Relaxed structures from a DFT study of the Si vacancy at the Lomer edge dislocation in Si (Fd-3m)

They can include metastable forms and reference structures, such as a clean host or a free molecule. Learned potentials proposed many of the starting structures, and made any amorphous part.

The defect in the dipole's cell (Si559), relaxed in r2SCAN:
559
Lattice="19.118 -19.3038 -1.9265 19.1181 19.3038 1.9234 0 0 15.3992" pbc="T T T"
Si 19.467 -6.123 -0.231
Si 19.196 -17.269 0
Si 17.386 -15.865 0.001
Si 21.213 -15.89 0.001
Si 19.627 -11.823 0.036
Si 23.448 -11.756 -0.009
Si 15.945 -11.663 -0.024
Si 12.168 -11.539 -0.01
Si 21.509 -10.402 -0.007
Si 25.404 -10.372 -0.009
Si 10.228 -10.286 -0.004
Si 14.104 -10.278 -0.015
Si 17.865 -10.317 -0.037
Si 8.296 -6.476 -0.003
Si 12.15 -6.475 -0.008
Si 15.891 -6.317 -0.028
Si 23.319 -6.177 -0.024
Si 27.305 -6.039 -0.009
Si 31.249 -6.037 -0.004
Si 10.22 -5.248 -0.006
Si 6.506 -5.032 -0.003
Si 13.942 -5.04 -0.017
Si 21.35 -4.787 -0.035
Si 25.237 -4.756 -0.019
Si 17.569 -4.743 -0.006
Si 33.32 -4.746 -0.004
Si 29.281 -4.579 -0.007
Si 9.009 -1.25 -0.001
Si 11.392 -1.247 0
Si 5.415 -0.777 -0.001
Si 1.54 -0.723 -0.001
Si 14.961 -0.737 0.005
Si 18.84 -0.68 -0.001
Si 35.898 -0.678 -0.003
Si 22.718 -0.643 0
Si 31.953 -0.55 -0.002
Si 26.659 -0.539 -0.003
Si 19.612 -7.526 1.766
Si 18.846 -18.61 1.925
Si 17.571 -14.518 1.933
Si 21.398 -14.529 1.932
Si 23.381 -13.146 1.925
Si 15.859 -12.979 1.912
Si 10.218 -9.008 1.922
Si 14.08 -9.003 1.918
Si 17.809 -8.988 1.895
Si 21.515 -8.955 1.882
Si 25.418 -8.933 1.915
Si 29.289 -8.924 1.92
Si 8.281 -7.749 1.923
Si 12.152 -7.746 1.921
Si 15.926 -7.618 1.91
Si 23.434 -7.571 1.907
Si 27.347 -7.484 1.918
Si 10.21 -4.001 1.92
Si 6.594 -3.731 1.922
Si 13.831 -3.733 1.912
Si 17.378 -3.416 1.935
Si 21.182 -3.427 1.914
Si 25.134 -3.352 1.911
Si 33.45 -3.348 1.922
Si 29.292 -3.117 1.919
Si 8.517 -2.488 1.921
Si 11.901 -2.49 1.918
Si 4.993 -2.111 1.923
Si 15.39 -2.072 1.928
Si 19.19 -2.022 1.924
Si 23.037 -2.02 1.91
Si 35.562 -2.031 1.922
Si 27.036 -1.902 1.916
Si 31.554 -1.901 1.921
Si 7.937 1.889 1.926
Si 12.438 1.904 1.928
Si 3.938 2.003 1.925
Si 16.443 2.038 1.926
Si 20.307 2.071 1.925
Si 24.107 2.11 1.925
Si 34.516 2.085 1.923
Si 27.63 2.483 1.923
Si 31.007 2.48 1.925
Si 10.184 3.115 1.926
Si 6.038 3.332 1.926
Si 14.333 3.353 1.926
Si 18.287 3.451 1.925
Si 22.12 3.473 1.924
Si 25.709 3.729 1.925
Si 32.932 3.722 1.925
Si 29.321 3.997 1.923
Si 8.227 7.489 1.919
Si 12.111 7.49 1.923
Si 16.028 7.578 1.923
Si 19.881 7.571 1.922
Si 23.627 7.631 1.921
Si 27.405 7.756 1.92
Si 10.165 8.929 1.923
Si 14.041 8.938 1.924
Si 17.951 8.96 1.923
Si 21.732 8.987 1.921
Si 25.477 9.013 1.921
Si 23.693 12.99 1.92
Si 16.1 13.135 1.923
Si 19.977 13.105 1.922
Si 18.108 14.49 1.922
Si 21.934 14.479 1.921
Si 19.525 -13.164 1.954
Si 19.627 -11.753 3.848
Si 15.913 -11.674 3.844
Si 23.448 -11.726 3.84
Si 12.146 -11.55 3.848
Si 25.429 -10.365 3.843
Si 10.212 -10.288 3.848
Si 14.07 -10.286 3.846
Si 17.801 -10.31 3.839
Si 21.528 -10.333 3.832
Si 8.288 -6.476 3.849
Si 12.133 -6.473 3.848
Si 15.843 -6.312 3.842
Si 19.522 -6.191 3.786
Si 23.376 -6.17 3.839
Si 27.33 -6.036 3.844
Si 31.26 -6.036 3.847
Si 10.209 -5.242 3.848
Si 6.502 -5.031 3.848
Si 13.916 -5.023 3.846
Si 17.582 -4.801 3.837
Si 21.38 -4.803 3.833
Si 25.268 -4.741 3.843
Si 33.326 -4.744 3.847
Si 29.295 -4.575 3.846
Si 9.013 -1.254 3.847
Si 11.397 -1.255 3.845
Si 5.416 -0.779 3.849
Si 1.54 -0.724 3.85
Si 22.708 -0.669 3.844
Si 35.898 -0.679 3.847
Si 31.952 -0.551 3.847
Si 26.656 -0.547 3.844
Si 7.551 0.534 3.849
Si 20.654 0.725 3.848
Si 24.523 0.764 3.844
Si 34.09 0.755 3.848
Si 28.121 1.242 3.845
Si 30.505 1.246 3.849
Si 10.179 4.579 3.848
Si 6.159 4.734 3.85
Si 14.207 4.751 3.849
Si 18.11 4.821 3.848
Si 21.935 4.829 3.847
Si 25.622 5.032 3.848
Si 33.042 5.037 3.841
Si 29.334 5.25 3.844
Si 8.213 6.04 3.847
Si 12.141 6.043 3.848
Si 16.102 6.176 3.849
Si 19.978 6.205 3.847
Si 23.693 6.318 3.846
Si 27.41 6.48 3.846
Si 31.259 6.486 3.841
Si 17.952 10.35 3.848
Si 21.73 10.323 3.846
Si 25.472 10.296 3.846
Si 14.044 10.373 3.848
Si 16.029 11.733 3.848
Si 19.88 11.739 3.847
Si 23.624 11.679 3.846
Si 12.112 11.82 3.848
Si 22.122 15.834 3.846
Si 18.288 15.86 3.848
Si 20.309 17.238 3.847
Si 19.195 -17.266 3.851
Si 17.381 -15.865 3.857
Si 21.216 -15.891 3.855
Si 14.966 -0.75 3.854
Si 18.84 -0.689 3.853
Si 12.832 0.553 3.852
Si 3.606 0.652 3.851
Si 16.774 0.683 3.85
Si 18.846 -18.611 5.773
Si 17.578 -14.497 5.773
Si 21.391 -14.508 5.772
Si 19.529 -13.117 5.773
Si 23.379 -13.129 5.771
Si 15.841 -12.985 5.774
Si 10.212 -9.01 5.775
Si 14.069 -9.006 5.775
Si 17.795 -8.984 5.774
Si 21.533 -8.952 5.772
Si 25.43 -8.932 5.771
Si 29.296 -8.924 5.772
Si 8.277 -7.749 5.775
Si 12.144 -7.745 5.775
Si 15.911 -7.617 5.775
Si 23.45 -7.566 5.771
Si 19.621 -7.545 5.772
Si 27.357 -7.482 5.772
Si 10.206 -3.998 5.775
Si 6.594 -3.731 5.774
Si 13.817 -3.725 5.775
Si 17.39 -3.454 5.773
Si 21.197 -3.439 5.772
Si 25.147 -3.343 5.772
Si 33.452 -3.347 5.773
Si 29.298 -3.114 5.772
Si 8.515 -2.484 5.775
Si 11.894 -2.482 5.775
Si 4.993 -2.112 5.774
Si 15.402 -2.089 5.774
Si 19.193 -2.041 5.773
Si 23.042 -2.022 5.772
Si 35.562 -2.031 5.773
Si 27.045 -1.895 5.773
Si 31.555 -1.9 5.773
Si 7.936 1.889 5.775
Si 12.435 1.903 5.774
Si 3.94 2.002 5.778
Si 16.442 2.038 5.773
Si 20.308 2.07 5.772
Si 24.103 2.1 5.771
Si 34.511 2.086 5.775
Si 27.63 2.481 5.77
Si 31.01 2.485 5.77
Si 10.182 3.117 5.774
Si 6.037 3.336 5.776
Si 14.332 3.352 5.774
Si 18.287 3.45 5.773
Si 22.122 3.472 5.771
Si 25.706 3.723 5.77
Si 32.936 3.731 5.768
Si 29.321 3.999 5.769
Si 8.239 7.488 5.772
Si 12.117 7.49 5.773
Si 16.03 7.577 5.773
Si 19.881 7.571 5.772
Si 23.622 7.63 5.771
Si 27.396 7.753 5.772
Si 10.177 8.931 5.773
Si 14.046 8.939 5.773
Si 17.952 8.96 5.773
Si 21.729 8.988 5.771
Si 25.47 9.013 5.771
Si 23.689 12.99 5.771
Si 16.103 13.135 5.773
Si 19.977 13.105 5.772
Si 18.109 14.491 5.773
Si 21.933 14.479 5.771
Si 19.195 -17.266 7.695
Si 17.381 -15.864 7.69
Si 21.216 -15.89 7.689
Si 19.627 -11.753 7.698
Si 15.913 -11.673 7.705
Si 23.448 -11.726 7.702
Si 12.146 -11.551 7.701
Si 25.429 -10.365 7.7
Si 10.212 -10.29 7.701
Si 14.07 -10.286 7.704
Si 17.802 -10.309 7.71
Si 21.528 -10.332 7.711
Si 8.289 -6.476 7.701
Si 12.133 -6.473 7.703
Si 15.843 -6.312 7.707
Si 23.377 -6.17 7.704
Si 27.331 -6.037 7.699
Si 31.26 -6.037 7.698
Si 10.21 -5.242 7.702
Si 6.502 -5.031 7.699
Si 13.916 -5.023 7.704
Si 17.582 -4.801 7.709
Si 21.381 -4.803 7.71
Si 25.268 -4.741 7.7
Si 33.326 -4.745 7.698
Si 29.296 -4.575 7.698
Si 9.014 -1.254 7.702
Si 11.397 -1.254 7.705
Si 5.419 -0.782 7.699
Si 1.54 -0.725 7.699
Si 14.966 -0.749 7.692
Si 18.841 -0.688 7.693
Si 22.71 -0.666 7.698
Si 35.896 -0.677 7.697
Si 31.949 -0.55 7.699
Si 26.66 -0.542 7.7
Si 7.551 0.535 7.7
Si 3.609 0.646 7.699
Si 12.832 0.553 7.697
Si 16.775 0.684 7.696
Si 20.655 0.726 7.695
Si 24.525 0.767 7.699
Si 34.084 0.753 7.698
Si 28.125 1.249 7.7
Si 30.51 1.254 7.699
Si 10.181 4.579 7.698
Si 6.156 4.744 7.697
Si 14.208 4.75 7.698
Si 18.109 4.82 7.697
Si 21.933 4.828 7.696
Si 25.617 5.029 7.693
Si 33.031 5.029 7.698
Si 29.326 5.243 7.697
Si 8.217 6.04 7.698
Si 12.143 6.043 7.699
Si 16.103 6.175 7.698
Si 19.977 6.204 7.696
Si 23.69 6.318 7.695
Si 27.404 6.477 7.695
Si 31.248 6.478 7.697
Si 17.953 10.349 7.698
Si 21.729 10.322 7.696
Si 25.469 10.295 7.697
Si 14.047 10.372 7.699
Si 16.031 11.733 7.699
Si 19.88 11.739 7.697
Si 23.622 11.678 7.696
Si 12.117 11.821 7.699
Si 22.121 15.833 7.697
Si 18.288 15.86 7.698
Si 20.309 17.237 7.697
Si 19.523 -6.191 7.759
Si 18.846 -18.609 9.62
Si 17.571 -14.517 9.614
Si 21.398 -14.528 9.612
Si 19.525 -13.163 9.592
Si 23.38 -13.146 9.618
Si 15.86 -12.978 9.638
Si 10.218 -9.011 9.627
Si 14.081 -9.004 9.632
Si 25.419 -8.933 9.628
Si 29.29 -8.924 9.624
Si 8.281 -7.751 9.627
Si 12.152 -7.747 9.63
Si 15.926 -7.617 9.64
Si 23.435 -7.571 9.635
Si 27.348 -7.484 9.626
Si 10.21 -4.001 9.63
Si 6.595 -3.733 9.626
Si 13.831 -3.732 9.638
Si 17.378 -3.416 9.61
Si 21.184 -3.424 9.628
Si 25.136 -3.35 9.631
Si 33.45 -3.348 9.623
Si 29.292 -3.117 9.626
Si 8.517 -2.489 9.627
Si 11.901 -2.49 9.633
Si 4.994 -2.113 9.625
Si 15.391 -2.072 9.619
Si 19.191 -2.022 9.621
Si 23.039 -2.018 9.632
Si 35.562 -2.031 9.622
Si 27.038 -1.9 9.627
Si 31.553 -1.901 9.624
Si 7.934 1.893 9.622
Si 12.438 1.906 9.621
Si 3.939 2.003 9.618
Si 16.444 2.039 9.621
Si 20.307 2.072 9.62
Si 24.108 2.112 9.619
Si 34.512 2.087 9.619
Si 27.632 2.488 9.624
Si 31.011 2.487 9.626
Si 10.183 3.117 9.623
Si 6.036 3.338 9.62
Si 14.333 3.354 9.623
Si 18.287 3.451 9.621
Si 22.121 3.474 9.62
Si 25.71 3.732 9.62
Si 32.937 3.732 9.628
Si 29.324 4.003 9.626
Si 8.239 7.488 9.624
Si 12.117 7.49 9.624
Si 16.03 7.577 9.623
Si 19.881 7.57 9.622
Si 23.622 7.629 9.621
Si 27.395 7.75 9.622
Si 10.177 8.931 9.624
Si 14.046 8.938 9.624
Si 17.952 8.959 9.623
Si 21.729 8.987 9.621
Si 25.47 9.012 9.622
Si 23.69 12.989 9.622
Si 16.104 13.134 9.624
Si 19.977 13.104 9.623
Si 18.109 14.49 9.623
Si 21.933 14.478 9.622
Si 17.81 -8.987 9.654
Si 21.516 -8.954 9.661
Si 19.613 -7.524 9.779
Si 19.196 -17.269 11.545
Si 17.386 -15.865 11.545
Si 21.213 -15.89 11.543
Si 19.627 -11.822 11.51
Si 21.509 -10.402 11.55
Si 31.249 -6.038 11.549
Si 33.32 -4.746 11.549
Si 9.009 -1.249 11.548
Si 11.391 -1.247 11.549
Si 5.415 -0.777 11.547
Si 1.539 -0.723 11.547
Si 14.961 -0.737 11.542
Si 18.841 -0.68 11.547
Si 35.897 -0.678 11.546
Si 22.719 -0.643 11.543
Si 26.66 -0.538 11.547
Si 31.952 -0.55 11.547
Si 7.547 0.538 11.546
Si 12.83 0.559 11.546
Si 3.605 0.653 11.546
Si 16.775 0.69 11.546
Si 20.655 0.733 11.546
Si 24.532 0.781 11.543
Si 34.09 0.755 11.546
Si 28.124 1.249 11.547
Si 30.507 1.249 11.547
Si 10.18 4.579 11.55
Si 6.159 4.735 11.546
Si 14.208 4.751 11.549
Si 18.109 4.82 11.547
Si 21.934 4.829 11.546
Si 25.622 5.033 11.548
Si 12.142 6.043 11.55
Si 16.103 6.176 11.549
Si 19.978 6.204 11.547
Si 23.692 6.318 11.547
Si 17.952 10.349 11.548
Si 21.73 10.321 11.547
Si 25.472 10.294 11.548
Si 14.044 10.372 11.549
Si 16.029 11.732 11.549
Si 19.88 11.738 11.547
Si 23.624 11.677 11.547
Si 12.113 11.82 11.55
Si 22.122 15.833 11.547
Si 18.287 15.859 11.548
Si 20.309 17.236 11.547
Si 23.448 -11.756 11.552
Si 15.946 -11.662 11.574
Si 12.169 -11.539 11.56
Si 25.404 -10.372 11.552
Si 10.228 -10.287 11.555
Si 14.105 -10.278 11.566
Si 17.867 -10.315 11.588
Si 8.297 -6.478 11.553
Si 12.15 -6.476 11.558
Si 15.892 -6.317 11.578
Si 23.321 -6.176 11.566
Si 27.306 -6.039 11.553
Si 10.221 -5.248 11.556
Si 6.507 -5.034 11.551
Si 13.942 -5.041 11.567
Si 21.354 -4.783 11.576
Si 25.238 -4.755 11.562
Si 17.572 -4.743 11.551
Si 29.282 -4.579 11.551
Si 33.043 5.038 11.556
Si 29.335 5.251 11.553
Si 8.213 6.04 11.55
Si 27.411 6.48 11.551
Si 31.26 6.487 11.556
Si 19.473 -6.118 11.771
Si 18.846 -18.609 13.473
Si 17.579 -14.515 13.473
Si 21.391 -14.527 13.472
Si 23.385 -13.161 13.471
Si 19.529 -13.144 13.472
Si 15.844 -13.001 13.474
Si 21.124 -9.066 13.471
Si 10.293 -9.001 13.475
Si 14.273 -8.976 13.475
Si 18.34 -8.955 13.477
Si 25.276 -8.935 13.471
Si 29.24 -8.925 13.472
Si 8.328 -7.755 13.475
Si 12.271 -7.757 13.475
Si 16.247 -7.651 13.475
Si 23.169 -7.611 13.47
Si 27.264 -7.493 13.471
Si 10.203 -3.994 13.474
Si 6.592 -3.728 13.473
Si 13.819 -3.718 13.474
Si 17.353 -3.395 13.472
Si 21.217 -3.376 13.471
Si 25.142 -3.335 13.471
Si 33.451 -3.347 13.472
Si 29.295 -3.113 13.472
Si 8.512 -2.482 13.473
Si 11.89 -2.48 13.474
Si 4.991 -2.109 13.473
Si 15.376 -2.054 13.473
Si 19.186 -2.018 13.473
Si 23.06 -1.982 13.471
Si 35.562 -2.03 13.471
Si 27.044 -1.893 13.471
Si 31.555 -1.899 13.472
Si 7.936 1.889 13.472
Si 12.438 1.905 13.474
Si 3.938 2.004 13.471
Si 16.443 2.039 13.473
Si 20.307 2.074 13.472
Si 24.107 2.111 13.471
Si 34.516 2.085 13.471
Si 27.63 2.484 13.472
Si 31.008 2.481 13.472
Si 10.184 3.115 13.473
Si 6.038 3.333 13.47
Si 14.333 3.354 13.474
Si 18.287 3.452 13.473
Si 22.121 3.474 13.472
Si 25.708 3.73 13.472
Si 32.933 3.723 13.471
Si 29.322 3.998 13.473
Si 8.228 7.488 13.478
Si 12.111 7.49 13.475
Si 16.028 7.577 13.474
Si 19.881 7.57 13.473
Si 23.626 7.63 13.473
Si 27.406 7.756 13.477
Si 10.165 8.928 13.475
Si 14.041 8.938 13.474
Si 17.951 8.959 13.473
Si 21.732 8.987 13.472
Si 25.477 9.012 13.474
Si 23.693 12.989 13.472
Si 16.1 13.134 13.474
Si 19.977 13.105 13.472
Si 18.108 14.489 13.473
Si 21.934 14.478 13.473
Si 7.548 0.538 15.398
Si 12.83 0.558 15.401
Si 3.605 0.652 15.398
Si 16.775 0.69 15.4
Si 20.655 0.733 15.397
Si 24.532 0.781 15.4
Si 34.09 0.755 15.397
Si 28.124 1.248 15.397
Si 30.507 1.248 15.398
Si 10.182 4.576 15.399
Si 6.163 4.726 15.398
Si 14.208 4.75 15.399
Si 18.109 4.82 15.398
Si 21.933 4.828 15.397
Si 25.619 5.03 15.398
Si 33.03 5.021 15.398
Si 29.329 5.244 15.398
Si 8.215 6.035 15.398
Si 12.142 6.041 15.399
Si 16.102 6.175 15.399
Si 19.977 6.204 15.397
Si 23.69 6.317 15.397
Si 27.407 6.476 15.398
Si 31.253 6.477 15.398
Si 21.74 10.323 15.396
Si 25.501 10.298 15.397
Si 14.027 10.373 15.399
Si 17.949 10.35 15.398
Si 16.02 11.732 15.398
Si 19.884 11.737 15.397
Si 23.641 11.675 15.396
Si 12.082 11.818 15.399
Si 22.12 15.835 15.396
Si 18.287 15.86 15.397
Si 20.308 17.239 15.396
